Relaxed structures from a DFT study of Au on Al's site paired with one Al vacancy in AuAl2 (Fm-3m)

They can include metastable forms and reference structures, such as a clean host or a free molecule. Learned potentials proposed many of the starting structures, and made any amorphous part.

A periodic cell (Al62Au33), relaxed in r2SCAN:
95
Lattice="0 12.0242 0 0 0 12.0242 12.0242 0 0" pbc="T T T"
Au 12.008 0.007 0.008
Au 3.024 2.998 0.009
Au 6.019 5.995 0.008
Au 9.011 9.034 0.008
Au 7.516 1.504 1.442
Al 1.504 1.502 1.494
Al 4.58 1.488 1.503
Al 10.451 1.517 1.504
Al 7.53 4.438 1.503
Al 1.508 4.511 1.501
Al 4.49 4.529 1.482
Al 10.559 4.546 1.5
Al 1.503 7.514 1.516
Al 4.506 7.51 1.501
Al 7.516 7.514 1.494
Al 10.524 7.519 1.501
Al 1.499 10.517 1.501
Al 4.472 10.482 1.499
Al 10.541 10.501 1.482
Al 7.501 10.59 1.503
Au 3.01 0 2.994
Au 12.021 3.004 2.995
Au 3.016 6.002 3.01
Au 9.018 6.007 2.995
Au 6.013 9.021 2.994
Au 12.014 9.028 3.01
Au 5.931 3.087 3.084
Au 9.1 11.943 3.083
Al 1.504 1.502 4.508
Al 4.494 1.494 4.533
Al 10.536 1.511 4.534
Al 1.498 4.512 4.504
Al 7.524 4.523 4.534
Al 10.513 4.499 4.5
Al 1.503 7.515 4.505
Al 4.506 7.52 4.503
Al 7.516 7.514 4.508
Al 10.525 7.509 4.504
Al 1.509 10.517 4.503
Al 4.518 10.529 4.499
Al 7.506 10.506 4.533
Al 4.482 4.535 4.562
Al 10.548 10.494 4.562
Au 2.993 3.011 6.025
Au 9.024 3.012 6.025
Au 6.006 6.025 6.025
Au 12.016 6.003 6.003
Au 3.015 9.026 6.002
Au 9.024 9.004 6.025
Au 0.014 12.018 6.025
Au 6.006 12.018 6.024
Al 1.503 1.502 7.52
Al 4.515 1.513 7.513
Al 7.515 1.502 7.513
Al 10.516 1.492 7.513
Al 1.504 4.52 7.515
Al 4.5 4.518 7.535
Al 7.504 4.503 7.513
Al 10.534 4.521 7.518
Al 1.503 7.514 7.508
Al 4.497 7.513 7.515
Al 7.516 7.514 7.52
Al 10.533 7.516 7.515
Al 1.502 10.509 7.515
Al 4.497 10.508 7.518
Al 7.526 10.526 7.513
Al 10.531 10.51 7.535
Au 0.005 3.008 9.001
Au 6.011 3.006 9.031
Au 3.003 6.015 9.018
Au 9.02 6.016 9.001
Au 0.004 9.014 9.018
Au 6.01 9.013 9.001
Au 3.002 12.021 9.001
Au 9.019 12.022 9.031
Al 1.504 1.503 10.519
Al 4.483 1.504 10.498
Al 10.548 1.5 10.498
Al 1.515 4.506 10.522
Al 4.504 4.514 10.516
Al 7.513 4.535 10.498
Al 10.576 4.563 10.473
Al 1.503 7.514 10.512
Al 4.511 7.503 10.522
Al 7.515 7.514 10.519
Al 10.52 7.525 10.522
Al 1.492 10.522 10.522
Al 4.455 10.466 10.473
Al 7.518 10.494 10.497
Al 10.528 10.514 10.515
Al 7.515 1.502 10.555
Au 9.127 3.113 11.927
Au 5.906 11.915 11.928
Au 0.016 6.027 12.021
Au 2.99 9.002 12.02

A periodic cell (Al62Au33), relaxed in r2SCAN:
95
Lattice="0 12.0242 0 0 0 12.0242 12.0242 0 0" pbc="T T T"
Au 2.982 8.993 0
Al 1.498 1.511 1.49
Al 4.569 1.489 1.506
Al 10.457 1.498 1.507
Au 7.567 1.554 1.452
Al 7.511 4.444 1.507
Al 1.491 4.508 1.501
Al 4.489 4.525 1.497
Al 1.49 7.501 1.515
Al 4.505 7.518 1.5
Al 7.524 7.509 1.49
Al 10.521 7.502 1.501
Al 1.507 10.516 1.5
Al 4.479 10.49 1.512
Al 10.538 10.5 1.497
Al 7.502 10.58 1.506
Au 3.002 0.007 3.002
Au 12.016 2.996 2.998
Au 3.003 6.021 3.011
Au 9.009 6.003 2.997
Au 0.01 9.014 3.011
Au 6.02 9.013 3.002
Au 5.918 3.077 3.095
Au 9.091 11.929 3.095
Al 1.511 1.492 4.519
Al 4.49 1.489 4.533
Al 7.501 1.488 4.459
Al 10.526 1.514 4.517
Al 1.486 4.515 4.495
Al 7.527 4.513 4.517
Al 10.524 4.511 4.495
Al 1.517 7.528 4.526
Al 4.505 7.523 4.513
Al 7.506 7.522 4.518
Al 10.528 7.496 4.495
Al 1.512 10.516 4.513
Al 4.505 10.516 4.514
Al 7.502 10.501 4.533
Al 4.468 4.549 4.554
Al 10.562 10.479 4.554
Au 0.003 0.005 6.01
Au 6.014 0.001 6.013
Au 2.994 3.009 6.01
Au 9.008 2.995 6.008
Au 0.006 6.017 6.012
Au 6.019 6.014 6.01
Au 3.008 9.019 6.02
Au 9.023 9.005 6.01
Al 1.511 1.496 7.51
Al 4.516 1.509 7.522
Al 7.515 1.502 7.522
Al 10.52 1.498 7.514
Al 1.516 4.52 7.506
Al 4.519 4.5 7.529
Al 7.511 4.507 7.514
Al 10.521 4.508 7.493
Al 1.504 7.516 7.517
Al 4.503 7.51 7.515
Al 7.509 7.522 7.51
Al 10.533 7.527 7.506
Al 1.499 10.514 7.515
Al 4.51 10.521 7.51
Al 7.523 10.527 7.522
Al 10.514 10.53 7.529
Au 0.024 3.004 8.989
Au 3.001 6.004 9.028
Au 9.018 6.035 8.989
Au 6.007 9.012 9.005
Au 12.018 9.012 9.028
Au 3.001 12.018 9.005
Au 9.017 0.028 9.053
Au 6.041 3.004 9.053
Al 10.588 4.575 10.439
Al 1.518 1.49 10.506
Al 4.496 1.498 10.499
Al 10.57 1.515 10.506
Al 1.508 4.491 10.53
Al 4.51 4.508 10.517
Al 7.529 4.557 10.506
Al 1.511 7.522 10.499
Al 4.512 7.509 10.52
Al 7.503 7.529 10.506
Al 10.504 7.519 10.53
Al 1.498 10.523 10.52
Al 4.461 10.472 10.481
Al 7.511 10.508 10.499
Al 10.521 10.521 10.517
Al 7.512 1.499 10.624
Au 9.167 3.154 11.926
Au 3.024 2.994 12.023
Au 0.011 6.022 12.013
Au 6.011 6.008 12.022
Au 9.007 9.035 12.023
Au 5.917 11.928 11.952
Au 12.021 12.022 12.022

A periodic cell (Al62Au33), relaxed in r2SCAN:
95
Lattice="0 12.0242 0 0 0 12.0242 12.0242 0 0" pbc="T T T"
Au 12.004 0.007 0.006
Au 0.021 6.018 0.004
Au 3 8.998 0.004
Au 9.011 9.038 0.006
Al 1.492 1.493 1.492
Al 4.576 1.53 1.528
Au 7.519 1.498 1.5
Al 10.44 1.506 1.505
Al 7.488 4.442 1.528
Al 1.51 4.495 1.513
Al 4.479 4.539 1.492
Al 10.543 4.534 1.502
Al 1.498 7.52 1.496
Al 4.523 7.508 1.513
Al 7.525 7.526 1.492
Al 10.519 7.52 1.5
Al 1.498 10.523 1.5
Al 4.484 10.499 1.502
Al 10.542 10.5 1.51
Al 7.512 10.603 1.505
Au 3.014 0 2.994
Au 12.005 2.997 2.996
Au 3.001 6.018 3.007
Au 9.018 6.004 2.995
Au 0.023 8.995 3.012
Au 6.021 9.037 2.996
Au 9.102 11.941 3.117
Au 5.857 3.161 3.159
Al 7.489 1.529 4.44
Al 1.51 1.514 4.494
Al 4.48 1.494 4.537
Al 10.544 1.503 4.533
Al 1.509 4.508 4.506
Al 7.525 4.538 4.537
Al 10.525 4.51 4.509
Al 1.516 7.502 4.53
Al 4.51 7.509 4.506
Al 7.504 7.508 4.494
Al 10.522 7.51 4.504
Al 1.508 10.52 4.504
Al 4.508 10.518 4.508
Al 7.515 10.499 4.533
Al 10.569 10.473 4.555
Au 0.021 0.005 6.017
Au 6.022 0 6.003
Au 3.001 3.008 6.016
Au 9.018 2.996 6.003
Au 6.01 6.017 6.016
Au 12.017 6.015 6.014
Au 3.003 9.025 6.014
Au 9.013 8.997 6.017
Al 1.498 1.497 7.519
Al 4.523 1.515 7.506
Al 7.525 1.493 7.525
Al 10.519 1.501 7.519
Al 1.516 4.531 7.501
Al 4.51 4.508 7.508
Al 7.503 4.495 7.507
Al 10.522 4.506 7.509
Al 1.49 7.529 7.527
Al 4.487 7.502 7.5
Al 7.521 7.52 7.518
Al 10.532 7.518 7.517
Al 1.5 10.51 7.517
Al 4.513 10.521 7.509
Al 7.517 10.523 7.518
Al 10.517 10.526 7.523
Au 3 0.006 8.996
Au 9.011 0.007 9.037
Au 0.023 3.013 8.994
Au 6.021 2.997 9.036
Au 3.003 6.015 9.024
Au 9.012 6.018 8.996
Au 6.005 8.995 8.994
Au 12.017 9.025 9.024
Al 1.498 1.501 10.522
Al 4.484 1.503 10.498
Al 10.541 1.512 10.5
Al 1.508 4.506 10.519
Al 4.508 4.51 10.516
Al 7.515 4.534 10.498
Al 10.568 4.555 10.473
Al 1.499 7.519 10.509
Al 4.512 7.51 10.519
Al 7.517 7.52 10.522
Al 10.517 7.524 10.524
Al 1.494 10.526 10.524
Al 4.463 10.474 10.472
Al 7.507 10.501 10.499
Al 10.518 10.524 10.523
Al 7.512 1.506 10.6
Au 9.1 3.117 11.94
Au 5.901 11.942 11.94
Au 3.014 2.996 12.023
Au 6.022 6.005 12.023

A periodic cell (Al62Au33), relaxed in r2SCAN:
95
Lattice="0 12.0242 0 0 0 12.0242 12.0242 0 0" pbc="T T T"
Au 12.009 0.015 0.015
Au 3.008 3.005 0.013
Au 6.029 5.996 0.015
Au 9.018 9.019 0.014
Al 1.515 1.492 1.491
Al 4.585 1.5 1.499
Au 7.518 1.505 1.504
Al 10.423 1.509 1.509
Al 7.523 4.41 1.509
Al 1.491 4.52 1.512
Al 4.484 4.534 1.493
Al 10.545 4.532 1.507
Al 1.516 7.527 1.489
Al 4.509 7.517 1.499
Al 7.505 7.526 1.491
Al 10.533 7.502 1.512
Al 1.506 10.52 1.499
Al 4.49 10.501 1.51
Al 10.547 10.495 1.493
Al 7.513 10.596 1.499
Au 3.008 0.014 3.004
Au 12.008 2.992 2.992
Au 3 6.026 3.004
Au 9.006 5.994 2.992
Au 0.015 9.011 3.004
Au 6.028 9.019 3.004
Au 5.9 3.1 3.1
Au 9.114 11.911 3.1
Al 7.523 1.509 4.409
Al 1.491 1.512 4.519
Al 4.484 1.493 4.533
Al 10.545 1.508 4.532
Al 1.477 4.505 4.504
Al 7.521 4.532 4.532
Al 1.494 7.505 4.508
Al 4.51 7.53 4.506
Al 7.526 7.502 4.519
Al 10.518 7.487 4.504
Al 1.519 10.521 4.506
Al 4.508 10.519 4.51
Al 7.507 10.495 4.533
Al 4.457 4.559 4.558
Al 10.572 10.467 4.559
Au 6.029 0.015 5.995
Au 3 3.004 6.026
Au 9.006 2.992 5.994
Au 0.003 6.013 6.013
Au 6 6.029 6.028
Au 3 9.011 6.008
Au 9.018 9.011 6.026
Au 0.018 12.011 6.028
Al 1.516 1.49 7.526
Al 4.509 1.5 7.517
Al 7.505 1.492 7.525
Al 10.533 1.512 7.502
Al 1.494 4.509 7.504
Al 4.51 4.507 7.529
Al 7.526 4.52 7.502
Al 10.518 4.505 7.487
Al 1.514 7.524 7.524
Al 4.501 7.52 7.52
Al 7.503 7.527 7.526
Al 10.522 7.505 7.505
Al 1.51 10.512 7.52
Al 4.513 10.524 7.503
Al 7.513 10.52 7.517
Al 10.521 10.521 7.529
Au 9.018 0.014 9.018
Au 0.015 3.004 9.01
Au 6.028 3.005 9.018
Au 3 6.008 9.01
Au 9.018 6.026 9.01
Au 6.008 9.012 9.012
Au 12.022 9.011 9.01
Au 3.002 12.019 9.012
Al 1.506 1.5 10.519
Al 4.49 1.511 10.5
Al 10.547 1.493 10.494
Al 1.519 4.507 10.52
Al 4.508 4.51 10.518
Al 7.507 4.534 10.494
Al 10.573 4.559 10.467
Al 1.51 7.52 10.511
Al 4.513 7.503 10.523
Al 7.513 7.517 10.519
Al 10.521 7.53 10.52
Al 1.492 10.524 10.523
Al 4.463 10.474 10.473
Al 7.524 10.501 10.5
Al 10.524 10.519 10.519
Al 7.513 1.5 10.595
Au 9.114 3.1 11.91
Au 5.916 11.927 11.927
Au 0.018 6.029 12.011
Au 3.002 9.012 12.018

A periodic cell (Al62Au33), relaxed in r2SCAN:
95
Lattice="0 12.0242 0 0 0 12.0242 12.0242 0 0" pbc="T T T"
Al 10.585 1.438 1.418
Al 7.451 4.572 1.418
Al 1.51 1.501 1.469
Al 4.535 1.492 1.478
Al 1.477 4.517 1.478
Al 4.502 4.509 1.469
Al 1.494 7.505 1.491
Al 4.497 7.526 1.487
Al 7.514 7.521 1.469
Al 10.531 7.488 1.478
Al 1.515 10.508 1.487
Al 4.518 10.529 1.491
Al 7.505 10.546 1.478
Al 10.522 10.513 1.469
Au 9.018 3.005 2.844
Au 2.997 0.004 2.986
Au 0.025 2.98 3.01
Au 5.987 3.029 3.01
Au 3.015 6.006 2.986
Au 8.993 6.036 3.01
Au 6.017 9.008 2.986
Au 12.019 9.026 2.986
Au 9.042 11.999 3.01
Al 1.517 1.478 4.513
Al 4.514 1.487 4.486
Al 7.464 1.451 4.517
Al 1.497 4.523 4.486
Al 4.495 4.531 4.513
Al 10.572 4.559 4.517
Al 1.519 7.53 4.491
Al 4.495 7.528 4.492
Al 7.491 7.528 4.513
Al 10.536 7.508 4.486
Al 1.517 10.506 4.492
Al 4.493 10.504 4.491
Al 7.5 10.526 4.486
Al 10.544 10.506 4.513
Al 10.566 1.457 4.557
Al 7.47 4.552 4.557
Au 3.006 3.005 5.972
Au 9.018 3.005 6.02
Au 0.023 6.034 6.011
Au 5.99 6.033 6.016
Au 3.006 9.017 6.003
Au 9.018 9.017 5.972
Au 0.022 12.001 6.016
Au 5.989 12 6.011
Al 1.517 1.506 7.506
Al 4.504 1.511 7.499
Al 7.502 1.489 7.497
Al 10.536 1.487 7.503
Al 1.508 4.499 7.499
Al 4.495 4.504 7.506
Al 7.5 4.523 7.503
Al 10.534 4.521 7.497
Al 1.512 7.523 7.506
Al 4.494 7.529 7.516
Al 7.519 7.528 7.506
Al 10.512 7.519 7.499
Al 1.518 10.505 7.516
Al 4.5 10.511 7.505
Al 7.524 10.515 7.499
Al 10.517 10.506 7.506
Au 3.022 0.003 9.006
Au 9.025 0.011 9.001
Au 6.024 3.012 9.001
Au 12.012 2.997 9.001
Au 2.99 6.007 9.006
Au 9.011 5.998 9.001
Au 6.016 9.033 9.006
Au 12.02 9.001 9.006
Al 1.518 1.497 10.484
Al 4.52 1.514 10.513
Al 7.502 1.489 10.508
Al 10.526 1.497 10.518
Al 1.491 4.496 10.513
Al 4.494 4.513 10.484
Al 7.51 4.513 10.518
Al 10.534 4.521 10.508
Al 1.516 7.527 10.497
Al 4.493 7.53 10.486
Al 7.51 7.529 10.484
Al 10.509 7.502 10.513
Al 1.519 10.504 10.486
Al 4.496 10.507 10.497
Al 7.527 10.531 10.513
Al 10.526 10.505 10.484
Au 3.006 3.005 12.003
Au 9.018 3.005 12.009
Au 0.004 6.015 11.994
Au 5.977 6.045 11.971
Au 3.006 9.017 12.013
Au 9.018 9.017 12.004
Au 0.034 11.988 11.971
Au 6.008 12.019 11.994

A periodic cell (Al62Au33), relaxed in r2SCAN:
95
Lattice="0 12.0242 0 0 0 12.0242 12.0242 0 0" pbc="T T T"
Au 9.035 3.023 0.003
Au 3.012 9.024 0
Al 1.51 1.491 1.486
Al 4.515 1.49 1.497
Al 10.57 1.469 1.455
Al 1.512 4.525 1.487
Al 4.487 4.519 1.47
Al 7.481 4.558 1.455
Al 10.565 4.552 1.499
Al 1.506 7.518 1.505
Al 4.492 7.515 1.503
Al 7.504 7.522 1.486
Al 10.537 7.523 1.487
Al 1.503 10.504 1.503
Al 4.508 10.52 1.507
Al 7.503 10.526 1.497
Al 10.532 10.498 1.47
Au 8.765 2.753 3.005
Au 0.045 3.014 3.005
Au 5.934 3.061 3.005
Au 3.013 5.997 3.005
Au 9.026 6.056 3.005
Au 6.004 9.001 3.005
Au 12.009 9.024 3.005
Au 9.073 11.946 3.005
Au 2.989 12.015 3.005
Al 1.51 1.491 4.524
Al 4.514 1.49 4.513
Al 1.512 4.525 4.523
Al 4.487 4.519 4.54
Al 10.565 4.552 4.511
Al 1.506 7.518 4.505
Al 4.492 7.515 4.507
Al 7.504 7.522 4.524
Al 10.537 7.523 4.523
Al 1.503 10.504 4.507
Al 4.508 10.52 4.503
Al 7.503 10.526 4.512
Al 10.532 10.498 4.54
Al 10.57 1.469 4.555
Al 7.481 4.557 4.555
Au 2.997 3.004 6.018
Au 9.036 3.023 6.008
Au 0.009 6.02 6.026
Au 5.986 6.023 6.034
Au 3.012 9.024 6.01
Au 9.017 9.008 6.018
Au 0.011 11.998 6.034
Au 6.002 12.014 6.014
Al 1.501 1.502 7.53
Al 4.515 1.511 7.507
Al 7.51 1.498 7.5
Al 10.512 1.492 7.508
Al 1.496 4.505 7.528
Al 4.487 4.513 7.533
Al 7.504 4.5 7.508
Al 10.53 4.517 7.515
Al 1.51 7.521 7.517
Al 4.498 7.525 7.528
Al 7.515 7.513 7.53
Al 10.518 7.508 7.528
Al 1.513 10.509 7.528
Al 4.498 10.51 7.521
Al 7.523 10.527 7.507
Al 10.525 10.498 7.533
Au 3.024 0.005 9.017
Au 9.019 -0.001 9.017
Au 6.011 3.007 9.017
Au 11.995 2.998 9.018
Au 2.996 6.017 9.017
Au 9.01 5.982 9.017
Au 0.005 9.008 9.017
Au 6.017 9.036 9.017
Al 1.501 1.502 10.504
Al 4.515 1.511 10.527
Al 7.51 1.498 10.535
Al 10.512 1.492 10.527
Al 1.496 4.505 10.507
Al 4.487 4.513 10.501
Al 7.504 4.5 10.527
Al 10.53 4.517 10.52
Al 1.509 7.521 10.518
Al 4.498 7.525 10.506
Al 7.515 7.513 10.504
Al 10.518 7.508 10.507
Al 1.513 10.509 10.506
Al 4.498 10.509 10.513
Al 7.523 10.527 10.527
Al 10.525 10.498 10.501
Au 2.997 3.004 12.016
Au 0.008 6.02 12.009
Au 5.986 6.024 12.001
Au 9.017 9.008 12.017
Au 0.012 11.998 12.001
Au 6.002 12.013 12.019

A periodic cell (Al62Au33), relaxed in r2SCAN:
95
Lattice="0 12.0242 0 0 0 12.0242 12.0242 0 0" pbc="T T T"
Au 2.996 3.01 0.007
Au 3.022 9.033 0.002
Au 9.023 9.007 0.007
Al 10.539 1.426 1.425
Al 7.439 4.526 1.425
Al 1.516 1.48 1.479
Al 4.536 1.496 1.495
Al 1.503 4.524 1.501
Al 4.51 4.509 1.486
Al 10.598 4.585 1.484
Al 1.524 7.535 1.499
Al 4.501 7.525 1.504
Al 7.493 7.527 1.479
Al 10.537 7.514 1.501
Al 1.514 10.512 1.504
Al 4.523 10.534 1.519
Al 7.509 10.547 1.495
Al 10.522 10.521 1.486
Au 2.996 0.008 3.009
Au 0.026 2.982 2.982
Au 5.987 3.029 3.028
Au 9.02 3.006 3.006
Au 3.017 6.003 3
Au 8.995 6.036 2.982
Au 6.021 9.007 3.009
Au 12.016 9.028 3
Au 9.042 11.999 3.028
Al 7.439 1.426 4.525
Al 1.503 1.502 4.523
Al 4.51 1.487 4.508
Al 1.477 4.515 4.514
Al 4.497 4.531 4.53
Al 1.49 7.501 4.491
Al 4.499 7.523 4.505
Al 7.515 7.514 4.523
Al 10.528 7.488 4.514
Al 1.512 10.51 4.506
Al 4.489 10.499 4.511
Al 7.5 10.521 4.508
Al 10.544 10.508 4.53
Al 10.598 1.485 4.584
Al 7.498 4.585 4.584
Au 3.017 3.001 6.002
Au 8.995 2.982 6.036
Au 0.008 6.019 6.018
Au 5.986 6.043 6.042
Au 2.991 9.002 6.007
Au 9.014 9.028 6.002
Au 0.032 11.997 6.042
Au 5.981 11.992 6.037
Al 1.524 1.499 7.535
Al 4.5 1.504 7.524
Al 7.493 1.48 7.526
Al 10.537 1.502 7.513
Al 1.49 4.491 7.501
Al 4.499 4.506 7.523
Al 7.515 4.524 7.513
Al 10.528 4.515 7.487
Al 1.512 7.523 7.522
Al 4.498 7.533 7.533
Al 7.513 7.535 7.535
Al 10.504 7.501 7.501
Al 1.522 10.509 7.533
Al 4.49 10.501 7.525
Al 7.517 10.511 7.524
Al 10.52 10.51 7.523
Au 3.022 0.003 9.032
Au 9.023 0.008 9.006
Au 6.021 3.01 9.006
Au 12.016 3.001 9.027
Au 2.991 6.008 9.001
Au 9.014 6.003 9.027
Au 6.016 9.033 9.032
Au 12.021 9.002 9.001
Al 1.514 1.504 10.511
Al 4.522 1.519 10.533
Al 7.509 1.496 10.546
Al 10.522 1.487 10.521
Al 1.512 4.506 10.509
Al 4.489 4.511 10.499
Al 7.5 4.509 10.521
Al 10.544 4.531 10.508
Al 1.522 7.533 10.509
Al 4.49 7.525 10.501
Al 7.518 7.525 10.511
Al 10.52 7.523 10.509
Al 1.514 10.501 10.501
Al 4.501 10.512 10.511
Al 7.532 10.533 10.533
Al 10.525 10.499 10.499
Au 9.042 3.029 11.998
Au 0.032 6.043 11.996
Au 5.981 6.038 11.992
Au 0.027 11.992 11.992
Au 6.005 12.016 12.015
